Relaxed crystal structures

CsNaThF6 (P-3), relaxed in r2SCAN:
{"group": "P-3", "cell": {"a": 6.376, "c": 8.669}, "sites": [["Cs", "2d", "1/3", "2/3", 0.1035], ["Na", "2c", 0, 0, 0.3006], ["Th", "2d", "1/3", "2/3", 0.6102], ["F", "6g", 0.0771, 0.389, 0.414], ["F", "6g", 0.1215, 0.3762, 0.7921]]}

CsNaThF6 (R-3), relaxed in r2SCAN:
{"group": "R-3", "cell": {"a": 6.327, "c": 25.808}, "sites": [["Cs", "6c", 0, 0, 0.2005], ["Na", "6c", 0, 0, 0.0601], ["Th", "6c", 0, 0, 0.3725], ["F", "18f", 0.0799, 0.3904, -0.0283], ["F", "18f", 0.1166, 0.363, 0.0978]]}

CsNa3Th2F12 (P3), relaxed in r2SCAN:
{"group": "P3", "cell": {"a": 6.244, "c": 8.789}, "sites": [["Cs", "1b", "1/3", "2/3", 0.105], ["Na", "1c", "2/3", "1/3", 0.7975], ["Na", "1a", 0, 0, 0.322], ["Na", "1a", 0, 0, 0.7314], ["Th", "1b", "1/3", "2/3", 0.6273], ["Th", "1c", "2/3", "1/3", 0.3947], ["F", "3d", 0.0788, 0.3904, 0.4303], ["F", "3d", 0.921, 0.6147, 0.606], ["F", "3d", 0.0747, 0.3822, 0.8053], ["F", "3d", 0.8825, 0.6304, 0.2231]]}

CsNa11Th6F36 (R3), relaxed in r2SCAN:
{"group": "R3", "cell": {"a": 10.766, "c": 22.848}, "sites": [["Cs", "3a", 0, 0, 0.031], ["Na", "3a", 0, 0, 0.3662], ["Na", "3a", 0, 0, 0.6988], ["Th", "3a", 0, 0, 0.2069], ["Th", "3a", 0, 0, 0.5419], ["Th", "3a", 0, 0, 0.8691], ["Na", "9b", 0.0129, 0.6766, 0.2956], ["Th", "9b", 0.0025, 0.6618, 0.1197], ["Na", "9b", 0.667, 0.6675, 0.0802], ["Na", "9b", 0.6676, 0.6694, 0.2462], ["F", "9b", 0.81, 0.8902, 0.1309], ["F", "9b", 0.8271, 0.8987, 0.4604], ["F", "9b", 0.8245, 0.9042, 0.7934], ["F", "9b", 0.8456, 0.0995, 0.1956], ["F", "9b", 0.8433, 0.0964, 0.5342], ["F", "9b", 0.8525, 0.1142, 0.8609], ["F", "9b", 0.8264, 0.8965, 0.2771], ["F", "9b", 0.8257, 0.8944, 0.6119], ["F", "9b", 0.8126, 0.8972, 0.9334], ["F", "9b", 0.8244, 0.1164, 0.0484], ["F", "9b", 0.8385, 0.1049, 0.3809], ["F", "9b", 0.8456, 0.1144, 0.7159]]}

RbNa3Th2F12 (P3), relaxed in r2SCAN:
{"group": "P3", "cell": {"a": 6.248, "c": 7.967}, "sites": [["Rb", "1b", "1/3", "2/3", 0.105], ["Na", "1c", "2/3", "1/3", 0.8439], ["Na", "1a", 0, 0, 0.2759], ["Na", "1a", 0, 0, 0.7411], ["Th", "1b", "1/3", "2/3", 0.6236], ["Th", "1c", "2/3", "1/3", 0.3727], ["F", "3d", 0.0786, 0.3887, 0.4047], ["F", "3d", 0.9216, 0.6139, 0.6002], ["F", "3d", 0.0773, 0.3827, 0.8183], ["F", "3d", 0.8826, 0.6234, 0.1759]]}

CsNa3Th2F12 (R3), relaxed in r2SCAN:
{"group": "R3", "cell": {"a": 6.225, "c": 26.338}, "sites": [["Cs", "3a", 0, 0, 0.2008], ["Na", "3a", 0, 0, 0.7667], ["Na", "3a", 0, 0, 0.942], ["Na", "3a", 0, 0, 0.0667], ["Th", "3a", 0, 0, 0.3796], ["Th", "3a", 0, 0, 0.6327], ["F", "9b", 0.0791, 0.3863, 0.9794], ["F", "9b", 0.9196, 0.6094, 0.0369], ["F", "9b", 0.0715, 0.3665, 0.1026], ["F", "9b", 0.8877, 0.6332, 0.9094]]}

CsNaThF6 (Cc), relaxed in r2SCAN:
{"group": "Cc", "cell": {"a": 7.044, "b": 11.786, "c": 8.007, "beta": 97.17}, "sites": [["Th", "4a", 0, 0.0294, 0.25], ["Cs", "4a", -0.021, 0.3441, 0.5179], ["Na", "4a", -0.0277, 0.3406, 0.0644], ["F", "4a", -0.0862, 0.9064, 0.0145], ["F", "4a", 1.0543, 0.8928, 0.4708], ["F", "4a", 0.241, 0.1539, 0.3388], ["F", "4a", 0.8543, 0.1993, 0.2036], ["F", "4a", 0.2724, -0.0545, 0.1925], ["F", "4a", 0.692, -0.0354, 0.2407]]}

CsNa3Th2F12 (P-3), relaxed in r2SCAN:
{"group": "P-3", "cell": {"a": 6.262, "c": 16.04}, "sites": [["Cs", "2d", "1/3", "2/3", 0.0555], ["Na", "2c", 0, 0, 0.1692], ["Na", "2c", 0, 0, 0.3956], ["Na", "2d", "2/3", "1/3", 0.4481], ["Th", "2d", "2/3", "1/3", 0.2131], ["Th", "2d", "1/3", "2/3", 0.3356], ["F", "6g", 0.0778, 0.3901, 0.2267], ["F", "6g", 0.8779, 0.6263, 0.114], ["F", "6g", 0.92, 0.614, 0.3239], ["F", "6g", 0.0901, 0.3874, 0.4338]]}

CsNa3Th2F12 (P-1), relaxed in r2SCAN:
{"group": "P-1", "cell": {"a": 12.537, "b": 6.245, "c": 8.72, "alpha": 90.2, "beta": 88.67, "gamma": 119.78}, "sites": [["Cs", "2i", 0.1773, 0.6832, 0.0837], ["Na", "2i", 0.672, 0.6692, 0.2209], ["Na", "2i", 0.0028, 0.0058, 0.295], ["Na", "2i", 0.5084, 0.0008, 0.2945], ["Th", "2i", 0.1684, 0.6636, 0.6011], ["Th", "2i", 0.6594, 0.6659, 0.6299], ["F", "2i", 0.0341, 0.3751, 0.411], ["F", "2i", 0.3086, 0.6848, 0.3952], ["F", "2i", 0.1615, 0.92, 0.4013], ["F", "2i", 0.5468, 0.3979, 0.4165], ["F", "2i", 0.8043, 0.6958, 0.4245], ["F", "2i", 0.6527, 0.9271, 0.4219], ["F", "2i", 0.9458, 0.622, 0.2154], ["F", "2i", 0.1958, 0.2615, 0.195], ["F", "2i", 0.3841, 0.117, 0.2005], ["F", "2i", 0.4762, 0.6365, 0.2083], ["F", "2i", 0.6936, 0.3082, 0.2196], ["F", "2i", 0.8478, 0.0807, 0.2181]]}
